Relaxed crystal structures

KNd(SO4)2 (P-1), relaxed in r2SCAN+rVV10:
{"group": "P-1", "cell": {"a": 5.389, "b": 6.917, "c": 8.315, "alpha": 86.45, "beta": 88.51, "gamma": 88.32}, "sites": [["K", "2i", 0.2523, 0.1532, 0.3159], ["Nd", "2i", 0.1801, 0.3188, 0.7999], ["S", "2i", 0.2606, 0.6746, 0.432], ["S", "2i", 0.2774, 0.805, 0.9538], ["O", "2i", 0.038, 0.8077, 0.4257], ["O", "2i", 0.1099, 0.645, 0.9187], ["O", "2i", 0.1716, 0.8876, 0.1007], ["O", "2i", 0.227, 0.5374, 0.3043], ["O", "2i", 0.2751, 0.5774, 0.5936], ["O", "2i", 0.2866, 0.9517, 0.8183], ["O", "2i", 0.469, 0.277, 0.0179], ["O", "2i", 0.4875, 0.7865, 0.3959]]}

Nd2O2(SO4) (C2/c), relaxed in r2SCAN+rVV10:
{"group": "C2/c", "cell": {"a": 13.952, "b": 4.231, "c": 8.219, "beta": 107.35}, "sites": [["Nd", "8f", 0.1679, 0.4917, 0.0837], ["S", "4e", 0, 0.0552, 0.25], ["O", "8f", 0.2462, 0.9853, 0.1229], ["O", "8f", 0.9989, 0.2627, 0.1031], ["O", "8f", 0.0914, 0.8597, 0.2945]]}

NdVO4 (I41/amd), relaxed in r2SCAN+rVV10:
{"group": "I4_1/amd", "origin": 2, "cell": {"a": 7.332, "c": 6.429}, "sites": [["Nd", "4a", 0, 0.75, 0.125], ["V", "4b", 0, 0.25, 0.375], ["O", "16h", 0, 0.4298, 0.2061]]}

NdAlTeO6 (P-31c), relaxed in r2SCAN+rVV10:
{"group": "P-31c", "cell": {"a": 5.045, "c": 10.206}, "sites": [["Nd", "2b", 0, 0, 0], ["Al", "2c", "1/3", "2/3", 0.25], ["Te", "2d", "2/3", "1/3", 0.25], ["O", "12i", 0.3726, -0.0021, 0.1455]]}

NdReB2O8 (P-1), relaxed in r2SCAN+rVV10:
{"group": "P-1", "cell": {"a": 4.302, "b": 6.307, "c": 13.072, "alpha": 107.07, "beta": 95.67, "gamma": 73.73}, "sites": [["Nd", "2i", 0.6529, 0.1645, 0.1412], ["Re", "2i", 0.1712, 0.1117, 0.3702], ["B", "2i", 0.3246, 0.7413, 0.1028], ["B", "2i", 0.9135, 0.5563, 0.1353], ["O", "2i", 0.3503, 0.8818, 0.0471], ["O", "2i", 1.0107, 0.7419, 0.1253], ["O", "2i", 0.5805, 0.5719, 0.1279], ["O", "2i", 0.1019, 0.356, 0.1433], ["O", "2i", 0.8326, 0.2959, 0.3268], ["O", "2i", 0.4365, 1.008, 0.2609], ["O", "2i", 1.0647, 0.883, 0.3864], ["O", "2i", 0.3389, 0.2519, 0.484]]}

NdMnB2O8 (P-1), relaxed in r2SCAN+rVV10:
{"group": "P-1", "cell": {"a": 4.279, "b": 6.317, "c": 12.605, "alpha": 108.28, "beta": 96.22, "gamma": 73.66}, "sites": [["Nd", "2i", 0.6587, 0.1683, 0.1472], ["Mn", "2i", 0.1715, 0.119, 0.3746], ["B", "2i", 0.3244, 0.746, 0.1078], ["B", "2i", 0.9145, 0.5616, 0.1415], ["O", "2i", 0.3508, 0.8827, 0.0489], ["O", "2i", 0.009, 0.7456, 0.1292], ["O", "2i", 0.5798, 0.5786, 0.1355], ["O", "2i", 0.1045, 0.362, 0.1501], ["O", "2i", 0.855, 0.2975, 0.3397], ["O", "2i", 0.4213, 0.0257, 0.2701], ["O", "2i", 0.0716, 0.9059, 0.3853], ["O", "2i", 0.3305, 0.2425, 0.4855]]}

NdTcB2O8 (P-1), relaxed in r2SCAN+rVV10:
{"group": "P-1", "cell": {"a": 4.295, "b": 6.31, "c": 13.028, "alpha": 107.05, "beta": 95.72, "gamma": 73.73}, "sites": [["Nd", "2i", 0.6552, 0.1636, 0.1414], ["Tc", "2i", 0.1707, 0.1125, 0.3707], ["B", "2i", 0.325, 0.7419, 0.1038], ["B", "2i", 0.9142, 0.5562, 0.136], ["O", "2i", 0.3504, 0.8815, 0.0473], ["O", "2i", 0.0108, 0.7422, 0.1262], ["O", "2i", 0.5808, 0.5722, 0.129], ["O", "2i", 0.1032, 0.3558, 0.1437], ["O", "2i", 0.834, 0.2965, 0.3279], ["O", "2i", 0.4331, 0.0095, 0.2611], ["O", "2i", 0.0649, 0.8867, 0.387], ["O", "2i", 0.3383, 0.2501, 0.4835]]}

NdTcB2O8 (P21/c), no spin, relaxed in r2SCAN+rVV10:
{"group": "P2_1/c", "cell": {"a": 4.297, "b": 25.453, "c": 6.545, "beta": 112.38}, "sites": [["Nd", "4e", 0.7267, 0.0695, 0.0775], ["Tc", "4e", 0.027, 0.1802, 0.8716], ["B", "4e", 0.9993, 0.0497, 0.6788], ["B", "4e", 0.3822, 0.0662, 0.4735], ["O", "4e", 0.2014, 0.0228, 0.8542], ["O", "4e", 0.6698, 0.0601, 0.6647], ["O", "4e", 0.0696, 0.062, 0.4937], ["O", "4e", 0.3655, 0.0718, 0.2686], ["O", "4e", 0.9041, 0.1617, 0.0859], ["O", "4e", 0.2731, 0.127, 0.8485], ["O", "4e", 0.6885, 0.1836, 0.6325], ["O", "4e", 0.236, 0.2375, 0.9246]]}

NdTcB2O8 (P-1), no spin, relaxed in r2SCAN+rVV10:
{"group": "P-1", "cell": {"a": 4.29, "b": 25.528, "c": 6.562, "alpha": 94.01, "beta": 112.52, "gamma": 87.54}, "sites": [["Nd", "2i", 0.7147, 0.0699, 0.0956], ["Nd", "2i", 0.7375, 0.4311, 0.5627], ["Tc", "2i", -0.0134, 0.179, 0.9018], ["Tc", "2i", 0.079, 0.3178, 0.365], ["B", "2i", 0.9926, 0.0491, 0.691], ["B", "2i", 0.0058, 0.4486, 0.1683], ["B", "2i", 0.3723, 0.066, 0.4899], ["B", "2i", 0.3909, 0.4335, 0.9599], ["O", "2i", 0.2, 0.0222, 0.8594], ["O", "2i", 0.2029, 0.4765, 0.3478], ["O", "2i", 0.6608, 0.059, 0.6789], ["O", "2i", 0.679, 0.4373, 0.1529], ["O", "2i", 0.0597, 0.0615, 0.5087], ["O", "2i", 0.0776, 0.4364, 0.9809], ["O", "2i", 0.3536, 0.0724, 0.2868], ["O", "2i", 0.3762, 0.4308, 0.7543], ["O", "2i", 0.8759, 0.1633, 0.1187], ["O", "2i", 0.9435, 0.3403, 0.5749], ["O", "2i", 0.2472, 0.1259, 0.877], ["O", "2i", 0.2901, 0.3718, 0.3277], ["O", "2i", 0.6409, 0.178, 0.6654], ["O", "2i", 0.7428, 0.3049, 0.13], ["O", "2i", 0.1793, 0.237, 0.9481], ["O", "2i", 0.3305, 0.2645, 0.4361]]}

NdTcB2O8 (P-1), relaxed in r2SCAN+rVV10:
{"group": "P-1", "cell": {"a": 4.29, "b": 25.528, "c": 6.562, "alpha": 94.01, "beta": 112.52, "gamma": 87.54}, "sites": [["Nd", "2i", 0.7147, 0.0699, 0.0956], ["Nd", "2i", 0.7376, 0.4311, 0.5627], ["Tc", "2i", -0.0134, 0.179, 0.9017], ["Tc", "2i", 0.0791, 0.3178, 0.365], ["B", "2i", 0.9926, 0.0491, 0.691], ["B", "2i", 0.0058, 0.4486, 0.1683], ["B", "2i", 0.3723, 0.066, 0.4899], ["B", "2i", 0.3909, 0.4335, 0.9599], ["O", "2i", 0.2, 0.0222, 0.8594], ["O", "2i", 0.2029, 0.4765, 0.3478], ["O", "2i", 0.6608, 0.059, 0.6788], ["O", "2i", 0.679, 0.4373, 0.1529], ["O", "2i", 0.0597, 0.0615, 0.5087], ["O", "2i", 0.0776, 0.4364, 0.9809], ["O", "2i", 0.3536, 0.0724, 0.2868], ["O", "2i", 0.3762, 0.4308, 0.7543], ["O", "2i", 0.8758, 0.1633, 0.1187], ["O", "2i", 0.9436, 0.3403, 0.5749], ["O", "2i", 0.2472, 0.1259, 0.877], ["O", "2i", 0.2901, 0.3718, 0.3277], ["O", "2i", 0.6409, 0.178, 0.6653], ["O", "2i", 0.7428, 0.3049, 0.13], ["O", "2i", 0.1793, 0.237, 0.948], ["O", "2i", 0.3306, 0.2645, 0.4362]]}

CsNdMo2O8 (Pccm), relaxed in r2SCAN+rVV10:
{"group": "Pccm", "cell": {"a": 9.512, "b": 5.109, "c": 8.151}, "sites": [["Nd", "2e", 0, 0, 0.25], ["Cs", "2f", 0.5, 0, 0.25], ["Mo", "4q", 0.2015, 0.5188, 0], ["O", "4q", 0.0683, 0.2576, 0], ["O", "4q", 0.3644, 0.3737, 0], ["O", "8r", 0.195, 0.7326, 0.1719]]}

NdTcB2O8 (P1), relaxed in r2SCAN+rVV10:
{"group": "P1", "cell": {"a": 4.232, "b": 6.592, "c": 7.014, "alpha": 103.77, "beta": 99.33, "gamma": 72.02}, "sites": [["Nd", "1a", 0.7355, 0.1262, 0.2567], ["Tc", "1a", 0.1334, 0.0014, 0.7761], ["B", "1a", 0.5331, 0.7289, 0.2686], ["B", "1a", 1.1359, 0.5263, 0.2811], ["O", "1a", -0.0609, 0.9185, -0.0719], ["O", "1a", -0.1286, 0.7101, 0.2685], ["O", "1a", 0.45, 0.5379, 0.253], ["O", "1a", 0.1274, 0.3392, 0.3142], ["O", "1a", -0.1578, 0.1286, 0.6061], ["O", "1a", 0.333, 0.9286, 0.2765], ["O", "1a", 0.4117, 0.7819, 0.6596], ["O", "1a", 0.3327, 0.1806, 0.9257]]}

NdTcB2O8 (C2), relaxed in r2SCAN+rVV10:
{"group": "C2", "cell": {"a": 12.48, "b": 4.212, "c": 7.445, "beta": 110.6}, "sites": [["Nd", "2a", 0, 0, 0], ["Tc", "2b", 0, 0.7388, 0.5], ["B", "4c", 0.2015, 0.4061, 0.0145], ["O", "4c", 0.0374, 0.9707, 0.3381], ["O", "4c", 0.1089, 0.5129, 0.0427], ["O", "4c", 0.1125, 0.5081, 0.6239], ["O", "4c", 0.2048, 0.0777, 0.9891]]}
